Relaxed structures: amorphous La73Ba17Hf10 oxide

A learned potential made each cell by melting and quenching, and DFT then relaxed it at 0 K.

A cell of the glass, with its volume free (Ba7Hf4La30O60), relaxed in r2SCAN+rVV10:
101
Lattice="12.2937 0 0 0 12.2937 0 0 0 12.2937" pbc="T T T"
La 11.369 4.405 0.418
O 6.503 1.656 0.602
Ba 11.842 8.358 0.63
O 7.767 5.79 0.714
La 2.942 4.664 0.754
O 6.164 8.723 0.827
Hf 6.062 6.721 0.996
O 2.981 9.719 0.986
O 10.26 0.94 1.113
La 8.533 2.385 1.213
O 11.677 10.881 1.343
O 1.865 6.924 1.573
La 1.585 11.332 1.621
O 11.144 6.322 1.726
O 0.961 3.881 1.848
O 7.278 11.099 1.941
O 4.589 5.789 1.971
O 8.892 8.738 1.969
O 9.96 3.946 2.537
O 3.785 3.05 2.578
Ba 5.441 0.712 2.753
La 9.156 6.6 2.843
Hf 6.832 9.357 2.772
O 6.73 7.187 3.008
O 2.773 0.335 3.075
La 3.13 8.232 3.073
Ba 9.822 11.528 3.153
La 0.404 5.724 3.437
La 1.768 2.367 3.521
O 8.581 1.664 3.696
O 5.052 9.843 3.733
O 1.523 9.961 3.667
La 4.715 4.566 3.974
Hf 10.232 2.89 4.227
O 11.483 1.346 4.479
O 10.894 6.976 4.472
O 4.201 6.826 4.62
O 7.659 9.394 4.605
O 2.529 4.27 4.835
O 1.581 7.254 4.774
O 11.793 4.095 4.956
La 2.613 11.45 5.182
La 12.259 8.853 5.318
O 10.558 10.368 5.302
O 5.609 0.715 5.415
La 6.329 7.267 5.454
O 9.092 3.57 5.743
O 2.283 1.338 5.85
La 5.907 10.674 5.929
La 7.852 1.384 6.078
O 8.326 6.471 6.185
O 5.477 5.094 6.278
La 2.832 6.107 6.379
La 10.564 5.691 6.506
La 9.019 9.22 6.556
O 1.17 10.322 6.728
La 1.072 3.154 6.766
O 7.835 11.484 6.871
Ba 11.537 12.244 6.855
O 3.928 11.094 7.127
O 6.515 8.794 7.176
O 0.64 5.385 7.392
O 10.967 7.881 7.404
La 4.302 1.42 7.461
La 7.417 4.491 7.461
O 6.454 2.282 7.847
O 9.458 1.4 7.86
O 2.979 3.475 8.216
O 10.083 10.471 8.318
O 3.35 7.25 8.372
O 0.327 1.862 8.511
La 2.581 9.541 8.473
O 9.593 4.819 8.647
La 8.605 11.913 9.171
La 10.559 2.733 9.478
O 6.586 5.074 9.559
La 4.178 5.212 9.62
Ba 6.128 8.433 9.6
La 10.841 8.762 9.611
O 3.973 0.903 9.728
La 0.524 5.949 9.671
O 0.957 8.477 10.178
La 1.953 2.064 10.273
O 3.924 9.632 10.293
O 8.623 8.156 10.476
O 10.078 0.779 10.602
Ba 6.009 2.452 10.621
O 6.969 10.883 10.594
O 0.227 3.769 10.729
La 8.683 5.77 10.73
O 2.338 5.865 10.99
O 11.033 6.434 11.067
O 3.748 3.483 11.198
O 10.39 10.394 11.31
O 9.435 3.627 11.573
O 4.978 6.658 11.555
La 2.924 8.047 11.672
Ba 4.814 11.456 11.672
O 0.825 0.39 11.844
Hf 11.189 12.158 12.045
La 8.281 9.808 12.223

A cell of the glass, with its volume free (Ba7Hf4La30O60), relaxed in r2SCAN+rVV10:
101
Lattice="12.1828 0 0 0 12.1828 0 0 0 12.1828" pbc="T T T"
Ba 1.872 5.08 0.054
La 10.429 7.774 0.227
O 1.49 2.233 0.466
Ba 8.239 2.277 0.484
O 11.627 5.608 0.529
O 6.035 8.375 0.647
La 4.349 11.075 0.704
La 0.252 11.853 0.774
Hf 4.159 7.594 0.923
O 0.217 9.397 0.857
O 10.238 0.184 1.125
La 7.372 6.326 1.38
O 10.402 3.202 1.904
O 2.449 6.829 1.878
O 3.812 3.241 1.995
La 8.383 10.978 2.035
O 3.642 9.321 2.221
Hf 2.138 2.093 2.302
O 9.628 6.71 2.318
O 3.325 0.406 2.366
O 5.267 6.639 2.493
O 5.938 11.082 2.494
O 0.522 0.809 2.704
La 1.408 8.636 2.728
La 11.28 5.142 2.854
Ba 5.671 1.55 2.973
O 7.992 8.789 2.951
O 8.206 1.225 3.068
La 10.484 1.35 3.285
O 1.286 3.596 3.417
La 5.84 8.81 3.376
Ba 3.676 5.111 3.735
O 9.933 10.757 3.76
O 12.15 7.208 4.017
La 9.803 8.32 4.274
La 3.719 11.29 4.418
O 10.49 4.008 4.879
O 2.147 9.418 5.006
O 5.409 0.452 5.343
O 2.317 0.744 5.387
O 5.607 9.581 5.485
La 0.658 2.66 5.591
Ba 7.611 2.668 5.595
O 5.173 3.345 5.618
O 5.154 6.705 5.812
O 9.121 6.66 5.836
O 11.55 0.773 5.901
O 11.407 9.299 6.145
La 9.876 11.357 6.083
La 0.759 7.655 6.155
Hf 10.212 5.046 6.584
O 8.405 9.476 6.581
La 3.848 8.582 6.651
O 8.219 0.625 6.815
La 3.905 1.498 6.881
O 2.402 3.477 6.861
O 3.813 11.029 6.949
La 1.031 11.26 6.899
La 7.113 7.408 6.975
La 6.526 11.154 6.978
La 4.451 4.872 7.163
O 11.638 3.749 7.349
O 2.643 6.539 7.28
O 11.441 6.492 7.494
O 8.732 4.211 7.555
La 10.221 8.608 8.177
O 10.836 11.076 8.289
O 2.143 0.454 8.368
O 1.857 9.441 8.374
Ba 10.04 2.015 8.547
La 1.164 4.944 8.554
O 5.189 8.811 8.567
O 6.032 5.814 8.696
O 5.409 0.551 8.796
O 8.35 7.501 8.94
La 3.724 10.782 9.29
O 7.763 10.786 9.449
O 3.462 4.481 9.484
La 3.979 6.822 9.787
La 8.023 5.28 9.954
O 1.607 6.755 10.233
Hf 6.631 0.143 10.313
La 1.662 1.464 10.32
O 0.647 3.548 10.268
O 11.043 8.888 10.373
O 8.451 0.958 10.534
O 9.537 3.669 10.536
La 9.944 11.283 10.518
La 1.186 8.939 10.663
La 7.112 8.882 10.718
O 11.731 0.806 10.86
O 5.531 10.744 10.922
O 2.324 11.487 11.31
O 3.483 8.668 11.464
Ba 4.806 3.474 11.639
O 8.416 6.956 11.646
La 11.241 3.285 11.874
O 4.346 6.018 11.909
O 5.929 1.04 12.025
O 7.032 4.487 12.147
O 8.851 9.861 12.101

A cell of the glass, with its volume free (Ba7Hf4La30O60), relaxed in r2SCAN+rVV10:
101
Lattice="12.0144 0 0 0 12.0144 0 0 0 12.0144" pbc="T T T"
O 7.688 1.855 0.093
O 10.825 2.682 0.119
La 1.046 9.083 0.064
O 10.863 8.409 0.188
Ba 6.972 6.856 0.554
O 2.361 7.243 0.567
O 4.693 1.599 0.74
O 8.314 4.609 0.923
La 2.849 0.096 0.962
Hf 0.434 3.567 1.191
O 0.441 11.047 1.165
La 6.627 11.749 1.246
La 6.047 3.391 1.27
O 4.761 10.472 1.26
O 11.547 5.386 1.629
O 1.253 1.749 1.684
La 9.234 2.482 1.913
O 10.052 0.359 2.045
La 10.019 9.647 1.991
O 2.033 4.324 2.177
O 8.743 7.76 2.485
La 1.36 6.475 2.746
O 0.289 8.476 2.742
O 7.761 10.417 2.833
O 7.235 1.527 2.995
O 11.232 3.016 3.05
O 5.462 7.375 3.083
O 4.831 3.697 3.201
Ba 3.624 9.222 3.186
La 0.025 0.286 3.26
Ba 9.655 5.613 3.425
O 2.446 11.633 3.365
La 2.807 2.586 3.457
La 7.243 8.429 4.154
O 7.204 4.861 4.269
O 10.621 10.682 4.418
La 8.567 11.857 4.544
La 4.752 5.712 4.555
La 6.139 2.575 4.849
O 2.778 7.081 4.849
O 1.159 1.608 4.929
O 0.116 5.75 4.912
O 2.733 4.209 5.227
Ba 11.442 8.443 5.278
La 11.577 3.219 5.394
O 4.142 1.455 5.49
O 8.822 7.09 5.667
O 4.158 10.169 5.74
La 2.488 11.79 5.698
O 10.101 1.427 5.839
O 7.408 10.184 5.784
O 9.361 4.264 6.077
O 7.273 1.045 6.237
Hf 7.602 5.469 6.161
Hf 1.753 5.747 6.208
O 6.068 6.974 6.205
O 5.956 4.13 6.582
O 1.084 7.429 7.14
La 3.754 8.273 7.148
La 5.761 11.429 7.071
La 3.028 2.837 7.273
O 1.266 10.275 7.307
La 8.643 2.483 7.437
O 0.777 4.326 7.395
O 3.447 5.894 7.471
Ba 10.848 11.55 7.47
Ba 10.573 6.014 7.791
Ba 7.747 8.461 7.758
O 1.209 1.429 7.887
O 10.722 8.666 8.022
O 7.817 5.274 8.222
O 4.044 0.676 8.381
O 5.372 9.486 8.363
Hf 0.681 8.717 8.636
O 8.635 10.684 8.727
La 5.465 5.246 8.816
O 10.074 1.532 9.213
O 7.053 2.215 9.212
La 2.028 11.711 9.243
O 3.771 3.635 9.307
O 2.647 8.634 9.331
La 0.133 2.95 9.593
O 10.403 4.522 9.768
O 0.022 10.256 10.012
O 0.37 7.256 10.105
La 8.126 0.258 10.203
La 5.018 1.878 10.284
La 9.787 9.132 10.276
O 4.854 7.018 10.396
La 8.337 3.841 10.635
La 2.563 6.166 10.577
La 4.673 9.458 10.632
O 8.763 7.078 10.694
O 1.176 1.124 10.821
O 5.984 11.565 10.759
O 6.018 4.225 11.092
O 2.796 10.652 11.227
O 0.95 4.426 11.37
La 10.828 6.086 11.569
La 11.224 0.348 11.804
O 9.142 10.808 11.822

A cell of the glass, with its volume free (Ba7Hf4La30O60), relaxed in r2SCAN+rVV10:
101
Lattice="12.124 0 0 0 12.124 0 0 0 12.124" pbc="T T T"
O 6.268 1.575 0.055
O 7.781 7.555 0.074
La 0.605 8.393 0.209
La 6.187 9.268 0.233
O 10.587 10.138 0.201
O 9.77 0.859 0.338
La 10.078 3.196 0.391
O 2.327 1.251 0.485
O 0.188 3.257 1.048
O 7.864 10.879 1.015
La 3.212 11.237 0.956
La 4.471 2.837 1.121
O 2.059 6.713 1.117
La 9.661 8.082 1.369
La 6.807 5.76 1.626
O 9.02 4.813 1.71
O 5.112 7.407 1.665
Hf 9.791 11.47 1.741
O 1.799 9.702 2.024
O 5.161 10.314 2.14
O 11.306 6.801 2.25
La 0.821 5.161 2.336
La 1.228 1.772 2.433
O 11.412 0.386 2.542
O 4.301 1.013 2.483
La 6.441 0.041 2.6
O 2.737 3.489 2.816
O 5.515 4.152 2.757
O 10.366 9.85 2.892
O 8.196 7.408 3.061
La 2.875 7.921 3.092
O 8.68 12.001 3.418
La 0.406 10.699 3.702
La 9.739 5.75 3.875
Ba 6.209 8.556 4.052
O 11.442 4.053 4.226
O 1.962 5.936 4.23
La 4.147 5.008 4.459
O 1.859 0.444 4.67
La 3.922 1.659 4.782
O 1.66 9.167 4.786
Ba 9.955 1.563 4.925
O 5.694 12.049 4.879
O 4.266 7.442 5.005
La 9.176 9.855 4.975
O 10.452 7.677 5.351
O 8.076 5.359 5.649
O 11.183 10.745 5.649
O 5.764 2.749 5.949
O 2.807 3.63 5.909
Ba 3.679 10.528 5.854
La 0.715 4.643 6.023
O 7.441 8.731 6.316
La 0.292 8.754 6.642
O 8.74 11.592 6.596
Hf 6.977 4.111 6.747
O 5.116 5.223 6.735
La 6.725 0.61 6.919
O 8.378 2.644 6.892
La 9.067 7.065 7.09
O 3.734 1.149 7.214
O 10.999 1.146 7.252
O 0.899 6.568 7.339
La 1.268 1.029 7.368
La 3.396 6.87 7.44
O 2.55 8.986 7.452
Hf 10.513 11.333 7.669
O 10.276 9.223 7.913
O 0.502 3.267 7.982
La 4.017 3.497 7.988
O 5.189 11.003 7.99
O 0.387 11.004 8.141
O 10.246 5.32 8.239
La 6.381 9.084 8.464
La 10.176 3.005 8.579
O 6.602 4.12 8.763
O 2.759 5.12 9.125
O 8.123 7.627 9.108
O 6.492 1.244 9.298
O 4.503 7.9 9.299
O 2.027 0.878 9.526
La 0.137 5.912 9.48
La 2.677 9.598 9.639
O 9.862 11.649 9.559
La 4.338 0.384 9.656
La 9.556 9.187 10.18
O 7.365 10.135 10.343
O 4.358 2.769 10.371
O 1.636 7.68 10.362
Hf 6.444 3.012 10.501
O 8.509 2.826 10.617
O 11.218 3.926 10.57
Ba 8.582 5.702 10.56
Ba 1.635 3.027 10.748
La 8.004 0.215 11.006
O 10.837 7.327 11.034
Ba 12.028 12.086 11.012
Ba 3.868 6.288 11.218
O 4.404 10.576 11.199
O 1.531 10.332 11.49
O 6.107 4.573 11.79

A cell of the glass, with its volume free (Ba7Hf4La30O60), relaxed in r2SCAN+rVV10:
101
Lattice="12.1488 0 0 0 12.1488 0 0 0 12.1488" pbc="T T T"
La 11.25 11.973 0.041
O 10.277 2.172 0.174
O 10.818 8.791 0.181
La 5.402 1.739 0.311
O 0.185 4.357 0.282
O 8.893 5.008 0.281
La 8.423 9.409 0.412
La 10.904 6.317 0.758
O 3.263 9.129 0.938
O 4.299 6.491 0.95
O 1.164 6.854 0.973
O 0.908 1.063 1.052
O 4.115 3.588 1.074
La 5.964 5.023 1.229
O 6.347 9.377 1.418
O 0.461 10.602 1.624
O 9.587 11.208 1.62
O 7.407 2.994 1.667
La 11.663 2.969 1.986
La 4.485 10.796 2.087
O 8.938 8.09 2.224
O 5.788 0.625 2.498
La 8.156 0.763 2.524
O 10.848 5.074 2.756
La 2.757 7.377 2.776
La 10.926 9.396 2.857
Hf 1.082 12.101 2.864
O 9.792 2.327 3.222
Ba 3.18 2.855 3.403
O 6.703 5.876 3.372
La 6.917 8.167 3.446
La 8.661 4.363 3.52
O 2.893 11.936 3.546
O 0.785 1.831 3.695
O 0.683 8.049 3.838
O 4.564 8.778 3.786
O 2.924 5.372 3.968
O 12.072 11.257 4.276
O 8.117 0.31 4.773
Ba 0.246 5.467 4.955
O 10.131 9.041 5.048
Ba 10.926 1.226 5.244
O 7.201 3.353 5.264
La 6.097 1.297 5.602
O 9.674 4.894 5.588
Ba 5.113 5.145 5.621
O 7.14 8.732 5.78
O 3.908 2.278 5.87
La 0.307 9.153 5.861
La 4.547 9.241 6.022
La 2.622 0.212 6.124
La 9.272 7.13 6.193
O 2.412 10.095 6.387
Ba 8.708 10.706 6.354
O 4.983 11.526 6.453
O 11.474 7.249 6.821
O 0.692 1.231 7.008
La 8.674 3.403 7.118
O 5.129 7.283 7.172
O 0.504 4.382 7.281
O 2.3 7.569 7.708
O 10.089 1.142 7.758
O 11.883 10.608 7.794
O 6.83 1.837 7.913
La 2.032 3.085 8.094
O 3.835 4.828 8.108
O 7.462 4.934 8.075
O 8.817 7.573 8.337
Hf 11.79 0.335 8.514
La 6.737 8.511 8.596
O 2.644 12.129 8.649
La 0.469 6.363 8.712
Hf 3.9 6.751 8.699
La 2.081 9.788 8.822
O 7.598 10.725 8.799
Ba 5.142 11.948 9.069
La 5.652 3.742 9.21
O 4.465 9.182 9.27
La 8.428 0.692 9.467
Ba 10.389 9.19 9.57
O 0.448 1.702 9.793
O 0.515 8.408 9.832
O 1.468 4.444 9.944
O 5.581 6.402 9.875
O 8.991 3.235 9.969
O 10.408 11.809 10.038
La 8.322 5.89 10.114
O 4.258 2.125 10.213
O 10.708 5.908 10.304
La 11.392 3.591 10.482
O 2.933 7.069 10.538
O 0.986 11.074 10.796
O 7.518 8.098 10.905
La 2.323 0.776 11.038
O 6.588 3.895 11.328
O 7.58 1.145 11.638
La 4.854 8.179 11.615
Hf 8.426 3.056 11.983
La 2.423 5.202 11.954
La 1.14 8.962 12.044
O 4.161 11.951 12.14

A cell of the glass, with its volume free (Ba7Hf4La30O60), relaxed in r2SCAN+rVV10:
101
Lattice="12.0934 0 0 0 12.0934 0 0 0 12.0934" pbc="T T T"
O 7.445 10.714 0.028
La 0.536 1.532 0.134
O 5.399 8.594 0.248
O 4.954 5.444 0.266
O 10.892 6.672 0.639
O 8.232 4.61 0.739
O 2.366 9.6 0.69
O 8.278 7.868 0.772
O 11.407 9.445 0.835
La 2.8 5.085 1.005
La 9.022 2.321 1.512
O 11.273 2.981 1.534
O 1.753 7.059 1.648
O 11.074 0.059 1.742
Hf 10.058 8.221 1.69
La 6.514 6.513 1.81
O 4.702 11.436 1.752
La 4.02 1.59 2.039
O 1.825 0.708 2.118
La 3.71 8.408 2.204
La 0.939 10.67 2.184
La 6.806 10.587 2.299
O 8.383 0.338 2.504
O 2.501 3.414 2.562
O 9.174 9.855 2.558
Ba 10.195 5.036 2.919
O 4.158 6.109 3.033
O 6.038 8.591 3.22
O 10.465 7.453 3.438
La 0.523 2.236 3.5
Hf 10.001 11.53 3.468
O 7.714 5.949 3.578
O 2.436 9.512 3.744
O 8.787 3.08 3.842
O 4.944 2.739 4.021
O 11.665 10.383 4.243
La 3.16 4.537 4.469
O 10.961 0.91 4.613
Ba 0.628 7.667 4.605
O 0.756 3.964 4.938
La 6.899 4.184 4.862
Ba 8.443 8.06 4.973
O 8.868 11.266 5.145
O 2.363 1.46 5.162
Ba 4.495 7.846 5.38
La 2.205 11.206 5.442
La 9.129 1.768 5.827
O 2.438 6.411 5.953
La 4.661 1.55 6.134
O 5.16 5.248 6.103
O 4.459 11.291 6.179
O 6.879 2.01 6.366
O 8.306 5.293 6.481
La 10.893 10.888 6.623
O 6.424 8.431 6.873
La 0.963 2.511 6.99
O 11.362 7.399 7.027
O 2.204 9.507 6.971
Ba 7.329 10.868 7.116
O 0.724 0.076 7.229
O 10.666 2.873 7.242
O 9.307 9.323 7.318
La 10.433 5.232 7.501
O 3.31 2.722 7.722
La 3.516 5.113 7.742
O 9.407 0.287 7.874
La 6.841 6.46 7.976
O 1.038 4.906 8.14
La 1.347 7.677 8.142
La 4.288 9.836 8.164
O 4.002 7.422 8.307
O 11.807 9.654 8.696
O 9.079 6.663 8.786
Hf 10.223 8.368 8.8
O 5.206 5.044 9.315
O 4.179 12.001 9.306
La 10.348 1.779 9.399
La 1.166 11.31 9.371
O 0.678 2.193 9.509
O 6.064 9.809 9.836
O 10.282 4.195 9.906
O 11.602 7.057 9.879
O 2.623 9.378 9.967
La 3.315 1.989 10.075
La 0.528 4.599 10.257
Ba 6.723 0.315 10.377
O 9.169 9.097 10.442
O 6.975 6.944 10.525
La 4.472 7.022 10.585
O 11.467 12.088 10.734
O 2.244 6.228 10.867
Ba 6.456 3.88 11.13
La 9.324 6.033 11.155
Hf 7.219 8.86 11.199
O 2.269 0.254 11.315
O 8.897 1.308 11.37
La 3.977 10.752 11.609
O 2.062 3.291 11.667
O 5.04 1.784 11.766
La 0.836 7.963 11.785
La 9.826 11.143 12.014
